Relaxed point defects in S5Mg2Al2 (P-3m1)

Each is one defect in a periodic cell, named by the atoms that it adds and removes. Nearby atoms may have rearranged, and its site needn't be the most stable one. Unless it was free, the lattice is the bulk crystal's, which may come from another functional.

Fe in place of one Al atom (Al13FeMg14S35, charge -1, atomic moments summing to 3.6 μB), loosely relaxed in r2SCAN+rVV10:
63
Lattice="-7.3657 6.3789 0 -9.2071 -3.1894 0 -1.8414 3.1894 15.2052" pbc="T T T"
Mg -9.187 -1.073 1.53
Mg -5.533 -1.07 1.532
Mg -14.727 2.139 1.533
Mg -11.049 2.127 1.525
Mg -7.363 2.123 1.525
Mg -3.68 2.126 1.524
Mg -9.201 5.318 1.525
S -14.723 4.249 2.849
S -12.883 1.059 2.856
S -9.212 1.063 2.856
S -5.52 1.067 2.855
S -1.838 1.068 2.859
S -7.363 4.244 2.853
S -11.037 4.259 2.854
Al -5.509 1.036 5.031
Al -12.914 1.087 5.032
Al -9.229 1.056 5.029
Al -1.829 1.092 5.032
Al -11.064 4.296 5.029
Al -7.316 4.255 5.028
Fe -14.783 4.292 5.064
S -7.375 2.105 5.946
S -11.059 2.159 5.948
S -9.177 5.326 5.938
S -9.307 -0.997 6.026
S -3.687 2.138 5.955
S -5.514 5.247 5.988
S -12.824 5.354 5.985
S -12.883 1.059 9.22
S -9.202 1.063 9.225
S -5.522 1.063 9.219
S -11.042 4.249 9.22
S -7.363 4.25 9.218
S -14.727 4.25 9.21
S -9.206 7.435 9.222
Al -11.045 2.122 10.173
Al -7.362 2.123 10.173
Al -3.68 2.119 10.171
Al -16.568 5.307 10.166
Al -12.888 5.309 10.164
Al -9.204 5.308 10.174
Al -5.52 5.312 10.163
S -11.046 2.121 12.327
S -7.364 2.124 12.327
S -3.68 2.122 12.325
S -16.571 5.312 12.321
S -12.887 5.313 12.319
S -9.205 5.311 12.328
S -5.523 5.312 12.319
Mg -9.205 1.059 13.706
Mg -14.729 4.249 13.702
Mg -11.049 4.249 13.705
Mg -7.362 4.251 13.708
Mg -3.683 4.251 13.705
Mg -12.888 7.44 13.705
Mg -9.203 7.438 13.706
S -12.889 3.189 15.186
S -9.205 3.19 15.187
S -5.519 3.19 15.188
S -1.841 3.186 15.186
S -14.726 6.376 15.184
S -11.047 6.377 15.188
S -7.362 6.376 15.187

Fe in place of one Al atom (Al13FeMg14S35, charge +1, atomic moments summing to 3.7 μB), loosely relaxed in r2SCAN+rVV10:
63
Lattice="-7.3657 6.3789 0 -9.2071 -3.1894 0 -1.8414 3.1894 15.2052" pbc="T T T"
S -9.193 -3.181 0.008
S -7.364 -0.009 0.009
S -12.901 3.2 0.007
Mg -9.218 -1.07 1.496
Mg -5.505 -1.069 1.496
Mg -14.727 2.098 1.499
Mg -11.043 2.107 1.52
Mg -7.359 2.113 1.522
Mg -3.679 2.11 1.518
Mg -9.207 5.297 1.519
S -12.892 1.038 2.865
S -9.2 1.03 2.864
S -5.518 1.029 2.866
S -1.831 1.036 2.862
S -11.05 4.226 2.864
S -7.358 4.23 2.865
S -14.724 4.224 2.968
Al -12.893 1.042 5.04
Al -9.221 1.042 5.039
Al -5.514 1.044 5.041
Al -1.836 1.048 5.038
Al -11.04 4.245 5.039
Al -7.358 4.222 5.04
Fe -14.73 4.234 5.131
S -9.262 -1.052 6.002
S -11.056 2.115 5.971
S -7.372 2.091 5.966
S -3.674 2.106 5.973
S -5.525 5.231 6.003
S -12.831 5.327 5.997
S -9.193 5.296 5.969
S -12.885 1.08 9.216
S -9.203 1.083 9.22
S -5.52 1.084 9.216
S -14.727 4.273 9.215
S -11.046 4.272 9.22
S -7.367 4.27 9.215
S -9.206 7.46 9.217
Al -5.523 5.33 10.146
Al -11.047 2.142 10.155
Al -7.362 2.142 10.155
Al -3.68 2.142 10.156
Al -16.571 5.33 10.152
Al -12.888 5.334 10.154
Al -9.206 5.332 10.156
S -11.049 2.158 12.324
S -7.367 2.154 12.325
S -3.679 2.158 12.326
S -16.577 5.346 12.321
S -12.896 5.348 12.324
S -9.211 5.341 12.326
S -5.527 5.347 12.315
Mg -9.209 1.085 13.668
Mg -14.738 4.273 13.669
Mg -11.056 4.276 13.673
Mg -7.364 4.272 13.669
Mg -3.685 4.279 13.668
Mg -12.888 7.466 13.672
Mg -9.207 7.46 13.674
S -12.897 3.198 15.191
S -5.515 3.196 15.191
S -11.048 6.382 15.198
S -7.366 6.374 15.191

Fe in place of one Al atom (Al13FeMg14S35, charge -3, atomic moments summing to 3 μB), relaxed in r2SCAN+rVV10:
63
Lattice="-7.3657 6.3789 0 -9.2071 -3.1894 0 -1.8414 3.1894 15.2052" pbc="T T T"
Mg -11.05 2.128 1.527
Mg -7.357 2.119 1.528
Mg -3.679 2.126 1.528
Mg -9.194 5.32 1.527
Mg -9.148 -1.094 1.564
Mg -5.571 -1.092 1.57
Mg -14.724 2.187 1.57
S -9.214 1.072 2.847
S -14.726 4.254 2.844
S -11.028 4.262 2.85
S -12.879 1.058 2.856
S -5.516 1.07 2.858
S -1.844 1.065 2.852
S -7.357 4.24 2.854
Al -9.224 1.015 5.033
Al -5.502 1.005 5.047
Al -12.926 1.082 5.045
Al -1.792 1.092 5.04
Al -11.064 4.304 5.037
Al -7.284 4.254 5.04
Fe -14.737 4.265 5.144
S -7.376 2.088 5.93
S -3.673 2.125 5.938
S -11.056 2.154 5.925
S -9.156 5.318 5.925
S -9.269 -1.023 5.986
S -5.504 5.237 5.994
S -12.802 5.345 5.991
S -12.905 1.072 9.245
S -9.223 1.078 9.245
S -5.546 1.075 9.239
S -14.751 4.261 9.231
S -11.062 4.259 9.244
S -7.387 4.261 9.241
S -9.232 7.448 9.241
Al -16.61 5.33 10.142
Al -12.928 5.329 10.14
Al -5.561 5.335 10.144
Al -11.084 2.141 10.158
Al -7.401 2.145 10.156
Al -3.722 2.142 10.152
Al -9.243 5.333 10.155
S -11.034 2.113 12.329
S -7.352 2.119 12.328
S -3.67 2.115 12.324
S -16.556 5.307 12.317
S -12.871 5.306 12.315
S -9.193 5.309 12.326
S -5.51 5.306 12.319
Mg -9.194 1.054 13.691
Mg -14.716 4.244 13.685
Mg -11.039 4.243 13.686
Mg -7.353 4.25 13.691
Mg -3.676 4.244 13.69
Mg -12.88 7.436 13.685
Mg -9.19 7.437 13.684
S -12.88 3.184 15.191
S -9.2 3.203 15.17
S -5.522 3.186 15.193
S -14.71 6.368 15.17
S -11.041 6.377 15.189
S -7.356 6.381 15.193
S -9.212 9.556 15.17

Fe in place of one Al atom (Al13FeMg14S35, charge -2, atomic moments summing to 2.9 μB), loosely relaxed in r2SCAN+rVV10:
63
Lattice="-7.3657 6.3789 0 -9.2071 -3.1894 0 -1.8414 3.1894 15.2052" pbc="T T T"
Mg -11.056 2.131 1.539
Mg -7.363 2.122 1.541
Mg -3.684 2.13 1.541
Mg -9.201 5.324 1.541
Mg -9.151 -1.094 1.582
Mg -5.581 -1.089 1.585
Mg -14.73 2.192 1.585
S -14.731 4.256 2.849
S -11.037 4.264 2.85
S -12.885 1.061 2.86
S -9.22 1.073 2.85
S -5.522 1.074 2.862
S -1.849 1.068 2.858
S -7.364 4.244 2.854
Al -9.234 1.008 5.036
Al -5.526 1.005 5.049
Al -12.94 1.106 5.046
Al -1.79 1.086 5.044
Al -11.082 4.319 5.035
Al -7.284 4.268 5.04
Fe -14.745 4.272 5.154
S -7.397 2.105 5.921
S -3.683 2.131 5.895
S -11.058 2.168 5.913
S -9.163 5.306 5.922
S -9.289 -1.018 6.014
S -5.514 5.241 6.024
S -12.806 5.356 6.021
S -12.877 1.058 9.217
S -9.198 1.069 9.212
S -5.527 1.068 9.213
S -14.727 4.25 9.199
S -11.04 4.241 9.214
S -7.371 4.25 9.215
S -9.21 7.434 9.212
Al -16.572 5.311 10.142
Al -12.888 5.311 10.142
Al -5.523 5.312 10.144
Al -11.042 2.118 10.167
Al -7.366 2.127 10.169
Al -3.684 2.119 10.16
Al -9.211 5.31 10.165
S -11.046 2.121 12.32
S -7.362 2.126 12.321
S -3.682 2.12 12.314
S -16.565 5.311 12.3
S -12.884 5.311 12.299
S -9.204 5.315 12.317
S -5.521 5.313 12.302
Mg -9.204 1.058 13.715
Mg -14.724 4.248 13.707
Mg -3.688 4.249 13.713
Mg -11.05 4.25 13.71
Mg -7.361 4.258 13.715
Mg -12.888 7.439 13.709
Mg -9.2 7.442 13.707
S -12.884 3.186 15.181
S -9.206 3.206 15.159
S -5.529 3.189 15.183
S -1.854 3.18 15.158
S -14.716 6.37 15.157
S -11.046 6.38 15.179
S -7.362 6.388 15.182

Fe in place of one Al atom (Al13FeMg14S35, atomic moments summing to 4.4 μB), loosely relaxed in r2SCAN+rVV10:
63
Lattice="-7.3657 6.3789 0 -9.2071 -3.1894 0 -1.8414 3.1894 15.2052" pbc="T T T"
S -9.194 -3.181 0.007
S -7.365 -0.01 0.008
S -12.901 3.2 0.008
Mg -9.221 -1.051 1.479
Mg -5.507 -1.049 1.479
Mg -14.731 2.111 1.482
Mg -11.045 2.124 1.504
Mg -7.361 2.134 1.506
Mg -3.68 2.13 1.501
Mg -9.212 5.316 1.504
S -12.895 1.069 2.855
S -9.201 1.058 2.854
S -5.521 1.059 2.855
S -1.83 1.066 2.853
S -11.057 4.253 2.855
S -7.363 4.262 2.856
S -14.728 4.253 2.97
Al -12.89 1.059 5.018
Al -9.216 1.059 5.018
Al -5.513 1.057 5.019
Al -1.833 1.065 5.016
Al -7.358 4.238 5.019
Al -11.037 4.26 5.018
Fe -14.725 4.248 5.122
S -9.26 -1.034 5.989
S -11.052 2.129 5.963
S -7.367 2.108 5.958
S -3.674 2.122 5.959
S -5.523 5.244 5.991
S -12.823 5.344 5.99
S -9.193 5.313 5.962
S -12.886 1.066 9.222
S -9.204 1.067 9.224
S -5.522 1.07 9.227
S -14.73 4.257 9.222
S -11.049 4.255 9.227
S -7.367 4.255 9.222
S -9.206 7.443 9.226
Al -11.047 2.125 10.175
Al -7.365 2.128 10.175
Al -3.68 2.128 10.177
Al -16.573 5.317 10.172
Al -12.89 5.319 10.174
Al -9.208 5.314 10.176
Al -5.524 5.314 10.167
S -11.047 2.13 12.332
S -7.364 2.125 12.333
S -3.677 2.13 12.335
S -16.575 5.317 12.33
S -12.896 5.32 12.333
S -9.208 5.312 12.334
S -5.524 5.318 12.324
Mg -9.207 1.065 13.686
Mg -14.738 4.253 13.687
Mg -11.054 4.257 13.692
Mg -7.361 4.251 13.687
Mg -3.682 4.261 13.687
Mg -12.886 7.447 13.692
Mg -9.206 7.439 13.693
S -12.897 3.198 15.189
S -5.514 3.196 15.189
S -11.049 6.381 15.197
S -7.366 6.372 15.189
